Relaxed structures from a DFT study of Ti on Hf's site next to interstitial N in HfO2 (P21/c)

They can include metastable forms, forms that only their symmetry keeps from distorting, and reference structures, such as a clean host or a free molecule. Many lattices were held, and may come from another functional. Learned potentials proposed many of the starting structures, and made any amorphous part.

A supercell with the defect (47 Hf, 1 N, 96 O and 1 Ti atoms, charge +3), relaxed in r2SCAN:
145
Lattice="-4.2489 10.3633 -5.2169 4.2489 10.3633 5.2169 11.0918 -5.1816 -5.2374" pbc="T T T"
Hf 7.754 5.421 -8.905
O 6.166 6.533 -7.942
O 6.665 3.852 -7.728
O 6.671 9.058 -7.727
O 8.465 0.846 -7.03
O 3.356 6.03 -7.038
O 8.487 6.061 -7.016
Hf 5.09 4.959 -6.771
Hf 5.062 10.145 -6.742
Hf 7.316 2.385 -6.318
Hf 2.183 7.548 -6.315
Hf 7.289 7.559 -6.31
O 9.024 -1.744 -6.049
O 9.055 3.446 -6.048
O 3.91 3.452 -6.039
O 3.906 8.625 -6.043
O -1.195 8.665 -6.007
O 8.984 8.706 -6.028
O 10.855 1.24 -5.353
O 5.726 6.427 -5.351
O 10.867 -3.889 -5.312
O 5.743 1.262 -5.34
O 0.614 6.439 -5.324
O 10.838 6.447 -5.344
O 5.725 11.625 -5.328
O 10.873 11.602 -5.334
O 0.626 11.672 -5.345
O 6.224 3.915 -5.135
O 1.112 9.136 -5.12
O 6.212 9.114 -5.127
O 8.086 12.068 -4.513
O 8.057 1.725 -4.418
O 2.922 6.907 -4.409
O 8.036 6.917 -4.425
O -2.161 12.117 -4.401
O 2.908 12.134 -4.384
Hf 9.768 2.805 -4.154
Hf 4.651 7.979 -4.156
Hf 9.808 13.149 -4.155
Hf 9.746 -2.376 -4.14
Hf 4.648 2.787 -4.148
Hf -0.453 8.006 -4.127
Hf 9.762 7.996 -4.148
Hf -0.447 13.202 -4.148
Hf 4.644 13.194 -4.141
Hf 6.867 0.221 -3.71
Hf 11.939 0.155 -3.724
Hf 1.73 5.398 -3.708
Hf 6.875 5.372 -3.747
Hf 11.956 5.424 -3.717
Hf 1.745 10.591 -3.714
Hf 6.893 10.583 -3.723
Hf 11.993 10.581 -3.713
Hf 6.871 15.762 -3.708
O 8.611 14.671 -3.505
O 8.598 -0.849 -3.424
O 3.464 4.315 -3.427
O 8.612 4.311 -3.448
O -1.603 9.529 -3.409
O 3.476 9.501 -3.43
O 8.595 9.502 -3.428
O 3.472 14.707 -3.415
O 5.293 1.324 -2.734
O 10.45 1.321 -2.7
O 0.17 6.524 -2.708
O 5.324 6.503 -2.745
O 10.407 6.527 -2.734
O 0.207 11.714 -2.723
O 5.291 11.7 -2.725
O 10.416 11.716 -2.741
O 5.287 16.88 -2.727
O 5.773 -1.335 -2.516
O 0.677 3.848 -2.507
O 5.784 3.837 -2.528
O 10.915 3.839 -2.527
O 0.718 9.018 -2.49
O 5.818 9.044 -2.524
O 10.904 9.038 -2.519
O 0.688 14.219 -2.497
O 5.789 14.202 -2.519
O 12.919 1.094 -2.006
O 7.645 6.028 -1.857
O 2.479 0.861 -1.808
O 7.6 0.883 -1.799
O 2.459 6.041 -1.785
O 12.697 6.023 -1.794
O 2.476 11.147 -1.759
O 7.625 11.255 -1.846
O 2.508 16.434 -1.783
Hf 4.184 4.978 -1.599
Hf 4.258 10.235 -1.619
Hf 4.236 -0.2 -1.532
Hf -0.912 4.946 -1.535
Hf 9.359 4.962 -1.549
Hf -0.883 10.16 -1.52
Hf 9.358 10.177 -1.546
Hf -0.845 15.284 -1.502
Hf 4.238 15.325 -1.522
Hf 6.56 7.548 -1.207
Hf 1.339 2.404 -1.076
Hf 6.445 2.398 -1.107
Hf 11.496 2.385 -1.095
O 13.417 3.326 -1.082
Hf 1.256 7.534 -1.103
Hf 11.535 7.565 -1.095
Hf 1.331 12.729 -1.082
Hf 6.456 12.734 -1.07
Hf 1.351 17.962 -1.046
O 3.063 3.461 -0.827
O 8.169 3.472 -0.81
O 3.288 8.425 -0.838
O 8.156 8.686 -0.818
O 3.072 13.779 -0.837
O 4.728 6.734 -0.187
O 9.965 6.432 -0.12
O 4.901 11.533 -0.092
O 0.237 3.92 0.101
O 10.508 3.916 0.075
O 5.328 4.124 0.077
O 5.207 8.934 0.059
O 0.275 9.109 0.099
O 10.459 9.105 0.101
O 0.258 14.269 0.104
O 5.359 14.278 0.101
O 0.221 19.503 0.15
N 4.132 7.995 0.186
O 7.154 6.892 0.715
O 12.279 6.92 0.802
O 1.975 6.982 0.843
O 2.067 12.089 0.818
O 7.17 12.055 0.819
O 2.063 17.307 0.843
Hf 8.902 7.987 1.081
Hf 3.789 13.169 1.078
Hf 6.039 5.447 1.568
Hf 5.965 10.541 1.597
O 2.609 4.331 1.804
O 7.665 9.444 1.813
O 2.582 9.5 1.788
O 2.628 14.685 1.775
Ti 2.986 7.746 2.168
O 4.426 6.518 2.545
O 4.412 11.71 2.521
O 4.849 9.042 2.797
Hf 3.388 10.259 3.745

A supercell with the defect (31 Hf, 1 N, 64 O and 1 Ti atoms, charge +3), relaxed in HSE06:
97
Lattice="1.7293 0 -10.4475 9.3624 0 5.2101 -5.1136 -10.3633 0.0068" pbc="T T T"
N 0.751 -2.365 -10.285
O -1.317 -8.66 -9.615
Hf -2.528 -10.171 -8.831
O -0.796 -6.054 -8.602
O 4.278 -0.924 -8.614
O 1.065 -9.036 -7.956
O 1.06 -3.851 -7.914
O 1.534 -6.521 -7.718
O 1.463 -1.313 -7.636
O -1.748 -9.473 -7.04
O 3.38 -4.287 -7.023
Hf 5.093 -0.205 -6.756
Hf 0.027 -5.435 -6.733
Hf 5.074 -5.432 -6.749
Hf 2.189 -8.019 -6.319
Hf 2.227 -2.764 -6.277
Hf 7.227 -2.83 -6.346
O 3.916 -6.955 -6.047
O -1.246 -6.803 -5.983
O 3.93 -1.693 -5.99
O 5.756 -3.95 -5.351
O 5.782 -9.213 -5.324
O 0.611 -9.105 -5.339
O 0.668 -3.939 -5.338
O 1.123 -6.468 -5.124
O 6.196 -6.476 -5.113
O 6.252 -1.263 -5.126
O 1.092 -1.234 -5.073
O 2.942 -8.686 -4.443
O -2.149 -8.645 -4.437
O 2.963 -3.455 -4.406
O 7.987 -3.429 -4.439
Hf -0.434 -2.405 -4.157
Hf 4.63 -7.587 -4.149
Hf -0.456 -7.545 -4.13
Hf 4.664 -2.363 -4.124
Hf -3.32 -10.136 -3.691
Hf 1.724 -10.126 -3.695
Hf 1.784 -4.988 -3.729
Hf 6.829 -5.033 -3.72
O -1.671 -6.069 -3.381
O 3.5 -6.085 -3.421
O 3.491 -0.869 -3.402
O 8.52 -0.917 -3.384
Ti 8.986 -2.658 -3.14
O 0.227 -3.862 -2.753
O 0.191 -9.018 -2.726
O 5.287 -9.012 -2.702
O 5.371 -3.862 -2.697
O 0.66 -6.509 -2.511
O 5.82 -6.49 -2.492
O 0.697 -1.323 -2.507
O 5.783 -1.328 -2.496
O 7.845 -4.022 -2.037
O 2.554 -4.315 -1.869
O -2.603 -9.473 -1.814
O 2.492 -9.466 -1.805
Hf -0.95 -5.393 -1.583
Hf 4.235 -5.416 -1.528
Hf 4.233 -0.168 -1.535
Hf 9.358 -0.126 -1.478
Hf 1.449 -2.812 -1.207
Hf 1.335 -7.958 -1.089
Hf 6.457 -7.961 -1.07
Hf 6.394 -2.779 -1.074
Hf -3.774 -8.002 -1.049
O 8.251 -1.793 -0.95
O -2.089 -6.885 -0.782
O 3.035 -6.875 -0.782
O 3.039 -1.669 -0.795
O -0.398 -3.592 -0.218
O -0.229 -9.054 -0.116
O 4.889 -9.066 -0.085
O 4.861 -3.913 -0.117
O 5.347 -6.423 0.109
O 0.187 -6.24 0.092
O 0.071 -1.439 0.061
O 5.35 -1.25 0.101
O 2.038 -3.489 0.704
O 7.215 -3.51 0.716
O 2.057 -8.614 0.82
Hf -1.345 -7.537 1.083
Hf 3.783 -7.536 1.088
Hf 3.757 -2.375 1.077
Hf 0.889 -10.136 1.503
Hf 5.981 -4.962 1.511
Hf 0.932 -4.936 1.575
O 7.725 -0.895 1.75
O 2.591 -6.044 1.827
O 4.434 -9.032 2.502
O 4.41 -3.845 2.49
O 4.906 -6.521 2.722
O 4.918 -1.349 2.714
O 1.62 -9.58 3.424
O 6.715 -4.291 3.39
Hf 8.509 -0.136 3.579
O 7.526 -1.922 4.381

A supercell with the defect (31 Hf, 1 N, 64 O and 1 Ti atoms, charge +3), relaxed in PBEsol:
97
Lattice="1.7293 0 -10.4475 9.3624 0 5.2101 -5.1136 -10.3633 0.0068" pbc="T T T"
N 0.738 -2.371 -10.26
O -1.33 -8.645 -9.598
Hf -2.534 -10.175 -8.834
O -0.779 -6.033 -8.634
O 4.294 -0.901 -8.636
O 1.057 -9.034 -7.949
O 1.046 -3.84 -7.899
O 1.546 -6.524 -7.733
O 1.473 -1.315 -7.646
O -1.759 -9.494 -7.02
O 3.361 -4.308 -7.006
Hf 5.077 -5.433 -6.757
Hf 5.1 -0.207 -6.757
Hf 0.031 -5.441 -6.738
Hf 2.186 -8.021 -6.322
Hf 2.218 -2.769 -6.277
Hf 7.219 -2.828 -6.339
O 3.931 -6.977 -6.072
O -1.232 -6.829 -6.006
O 3.939 -1.715 -6.014
O 5.77 -9.217 -5.315
O 0.601 -9.104 -5.332
O 0.657 -3.947 -5.326
O 5.74 -3.95 -5.346
O 1.137 -6.467 -5.134
O 6.209 -6.471 -5.129
O 6.256 -1.252 -5.137
O 1.089 -1.226 -5.083
O 2.93 -8.656 -4.423
O -2.159 -8.623 -4.414
O 2.944 -3.428 -4.381
O 7.95 -3.379 -4.398
Hf 4.643 -7.579 -4.153
Hf -0.419 -2.41 -4.156
Hf -0.447 -7.54 -4.131
Hf 4.669 -2.359 -4.127
Hf -3.326 -10.129 -3.689
Hf 1.724 -10.12 -3.698
Hf 1.778 -4.988 -3.728
Hf 6.828 -5.024 -3.724
O 3.515 -6.059 -3.446
O -1.655 -6.041 -3.405
O 8.552 -0.865 -3.418
O 3.507 -0.843 -3.426
Ti 8.961 -2.624 -3.069
O 0.186 -9.01 -2.716
O 5.28 -9.005 -2.693
O 0.213 -3.853 -2.742
O 5.35 -3.859 -2.693
O 0.673 -6.507 -2.52
O 5.829 -6.497 -2.506
O 0.705 -1.329 -2.511
O 5.8 -1.334 -2.51
O 7.813 -4.076 -2.005
O -2.613 -9.499 -1.793
O 2.475 -9.494 -1.776
O 2.534 -4.348 -1.842
Hf -0.941 -5.394 -1.577
Hf 4.242 -5.423 -1.53
Hf 4.244 -0.172 -1.538
Hf 9.368 -0.112 -1.483
Hf 1.444 -2.821 -1.198
Hf 1.324 -7.958 -1.084
Hf 6.452 -7.964 -1.07
Hf 6.384 -2.793 -1.085
O 8.295 -1.851 -1.046
O -2.074 -6.909 -0.807
O 3.051 -6.903 -0.806
O 3.061 -1.695 -0.822
O -0.387 -3.642 -0.18
O -0.239 -9.063 -0.107
O 4.882 -9.063 -0.072
O 4.854 -3.919 -0.112
O 5.361 -6.418 0.101
O 0.205 -6.256 0.082
O 0.08 -1.439 0.062
O 5.367 -1.248 0.087
O 2.039 -3.464 0.728
O 7.206 -3.477 0.732
O 2.046 -8.592 0.843
Hf -1.338 -7.539 1.081
Hf 3.787 -7.527 1.09
Hf 3.772 -2.369 1.076
Hf 0.887 -10.135 1.501
Hf 5.979 -4.954 1.513
Hf 0.911 -4.918 1.566
O 7.741 -0.879 1.721
O 2.598 -6.016 1.8
O 4.426 -9.026 2.512
O 4.402 -3.842 2.498
O 4.92 -6.52 2.71
O 4.932 -1.351 2.703
O 1.608 -9.61 3.445
O 6.707 -4.305 3.416
Hf 8.513 -0.146 3.584
Hf 5.581 -8.006 4.159
O 7.527 -1.946 4.378

A supercell with the defect (31 Hf, 1 N, 64 O and 1 Ti atoms, charge +3), relaxed in RPBE:
97
Lattice="1.7293 0 -10.4475 9.3624 0 5.2101 -5.1136 -10.3633 0.0068" pbc="T T T"
N 0.739 -2.379 -10.258
O -1.356 -8.613 -9.561
Hf -2.542 -10.187 -8.832
O -0.749 -5.995 -8.682
O 4.316 -0.865 -8.68
O 1.042 -9.032 -7.942
O 1.034 -3.829 -7.901
O 1.563 -6.528 -7.747
O 1.483 -1.317 -7.654
O -1.786 -9.532 -6.981
O 3.326 -4.352 -6.966
Hf 5.074 -5.427 -6.76
Hf 5.101 -0.202 -6.759
Hf 0.033 -5.438 -6.746
Hf 2.188 -8.017 -6.325
Hf 2.215 -2.763 -6.276
Hf 7.216 -2.821 -6.335
O 3.966 -7.027 -6.12
O 3.968 -1.761 -6.059
O -1.209 -6.862 -6.043
O 5.753 -9.223 -5.302
O 0.585 -9.105 -5.327
O 0.639 -3.952 -5.32
O 5.723 -3.949 -5.338
O 1.157 -6.465 -5.146
O 6.224 -6.467 -5.139
O 1.097 -1.224 -5.091
O 6.269 -1.243 -5.145
O -2.186 -8.584 -4.372
O 2.906 -8.616 -4.385
O 7.927 -3.349 -4.372
O 2.909 -3.382 -4.336
Hf 4.649 -7.584 -4.157
Hf -0.415 -2.415 -4.151
Hf -0.444 -7.543 -4.134
Hf 4.67 -2.365 -4.128
Hf -3.327 -10.134 -3.684
Hf 1.724 -10.123 -3.697
Hf 1.779 -4.995 -3.73
Hf 6.829 -5.027 -3.724
O 3.55 -6.014 -3.494
O 3.538 -0.799 -3.471
O 8.588 -0.826 -3.46
O -1.629 -6.002 -3.441
Ti 8.956 -2.597 -3.056
O 0.174 -9.004 -2.708
O 5.263 -8.998 -2.684
O 5.325 -3.857 -2.688
O 0.197 -3.849 -2.732
O 0.691 -6.51 -2.531
O 5.846 -6.503 -2.511
O 0.716 -1.332 -2.513
O 5.819 -1.341 -2.52
O 7.783 -4.119 -1.968
O -2.641 -9.545 -1.75
O 2.499 -4.401 -1.8
O 2.442 -9.536 -1.73
Hf -0.937 -5.389 -1.579
Hf 4.244 -5.422 -1.533
Hf 4.249 -0.168 -1.541
Hf 9.362 -0.096 -1.479
Hf 1.448 -2.824 -1.196
Hf 6.45 -7.961 -1.066
Hf 1.318 -7.948 -1.078
Hf 6.378 -2.796 -1.084
O 8.309 -1.869 -1.09
O 3.102 -1.744 -0.871
O 3.083 -6.951 -0.847
O -2.044 -6.949 -0.848
O -0.389 -3.67 -0.16
O -0.253 -9.07 -0.1
O 4.868 -9.065 -0.057
O 4.842 -3.926 -0.105
O 5.376 -6.413 0.094
O 0.227 -6.258 0.068
O 0.097 -1.444 0.062
O 5.384 -1.242 0.081
O 2.023 -3.427 0.762
O 7.187 -3.442 0.764
O 2.014 -8.548 0.89
Hf -1.338 -7.548 1.078
Hf 3.786 -7.528 1.094
Hf 3.777 -2.372 1.075
Hf 0.888 -10.14 1.503
Hf 5.978 -4.958 1.517
Hf 0.903 -4.916 1.56
O 7.766 -0.844 1.687
O 2.627 -5.971 1.759
O 4.411 -9.017 2.524
O 4.387 -3.836 2.508
O 4.938 -6.52 2.704
O 4.949 -1.354 2.692
O 1.577 -9.658 3.489
O 6.686 -4.334 3.453
Hf 8.508 -0.143 3.592
Hf 5.581 -8.002 4.16
O 7.538 -1.964 4.354

A supercell with the defect (31 Hf, 1 N, 64 O and 1 Ti atoms, charge +3), relaxed in r2SCAN:
97
Lattice="1.7293 0 -10.4475 9.3624 0 5.2101 -5.1136 -10.3633 0.0068" pbc="T T T"
N 0.744 -2.37 -10.26
O -1.331 -8.645 -9.598
Hf -2.534 -10.18 -8.835
O -0.779 -6.036 -8.635
O 4.296 -0.902 -8.638
O 1.056 -9.035 -7.95
O 1.042 -3.842 -7.902
O 1.546 -6.523 -7.731
O 1.478 -1.31 -7.641
O -1.761 -9.492 -7.02
O 3.359 -4.307 -7.005
Hf 5.075 -5.427 -6.756
Hf 5.097 -0.202 -6.757
Hf 0.028 -5.439 -6.737
Hf 2.188 -8.017 -6.322
Hf 2.221 -2.764 -6.276
Hf 7.224 -2.825 -6.337
O 3.934 -6.979 -6.076
O -1.231 -6.828 -6.005
O 3.941 -1.715 -6.015
O 5.768 -9.216 -5.317
O 0.6 -9.103 -5.334
O 0.656 -3.946 -5.328
O 5.741 -3.948 -5.346
O 1.137 -6.468 -5.133
O 6.208 -6.473 -5.127
O 6.258 -1.253 -5.135
O 1.089 -1.229 -5.08
O 2.927 -8.655 -4.421
O -2.162 -8.624 -4.412
O 2.942 -3.429 -4.381
O 7.953 -3.385 -4.397
Hf 4.64 -7.585 -4.153
Hf -0.422 -2.414 -4.156
Hf -0.45 -7.546 -4.13
Hf 4.667 -2.364 -4.127
Hf -3.325 -10.135 -3.688
Hf 1.726 -10.124 -3.697
Hf 1.781 -4.993 -3.728
Hf 6.828 -5.031 -3.723
O 3.518 -6.059 -3.448
O -1.653 -6.042 -3.404
O 8.555 -0.865 -3.423
O 3.507 -0.845 -3.426
Ti 8.961 -2.626 -3.075
O 0.184 -9.013 -2.717
O 5.278 -9.006 -2.696
O 0.212 -3.855 -2.743
O 5.348 -3.86 -2.694
O 0.674 -6.508 -2.519
O 5.829 -6.496 -2.502
O 0.705 -1.328 -2.508
O 5.801 -1.334 -2.509
O 7.81 -4.079 -2.004
O -2.615 -9.498 -1.792
O 2.473 -9.495 -1.773
O 2.532 -4.347 -1.842
Hf -0.942 -5.39 -1.578
Hf 4.239 -5.419 -1.53
Hf 4.241 -0.169 -1.538
Hf 9.364 -0.107 -1.483
Hf 1.445 -2.817 -1.198
Hf 1.326 -7.953 -1.083
Hf 6.453 -7.96 -1.069
Hf 6.384 -2.791 -1.083
O 8.295 -1.849 -1.05
O -2.072 -6.909 -0.808
O 3.053 -6.905 -0.808
O 3.063 -1.696 -0.822
O -0.389 -3.639 -0.184
O -0.239 -9.062 -0.109
O 4.88 -9.063 -0.075
O 4.853 -3.918 -0.112
O 5.36 -6.419 0.103
O 0.206 -6.254 0.082
O 0.09 -1.438 0.063
O 5.368 -1.249 0.09
O 2.036 -3.465 0.729
O 7.205 -3.478 0.732
O 2.041 -8.589 0.848
Hf -1.34 -7.545 1.081
Hf 3.784 -7.531 1.091
Hf 3.769 -2.374 1.077
Hf 0.888 -10.14 1.502
Hf 5.981 -4.96 1.514
Hf 0.913 -4.923 1.566
O 7.745 -0.877 1.717
O 2.602 -6.014 1.799
O 4.425 -9.026 2.51
O 4.403 -3.842 2.498
O 4.92 -6.518 2.713
O 4.934 -1.35 2.706
O 1.605 -9.611 3.448
O 6.706 -4.305 3.417
Hf 8.51 -0.141 3.586
Hf 5.584 -8.001 4.158
O 7.531 -1.94 4.373
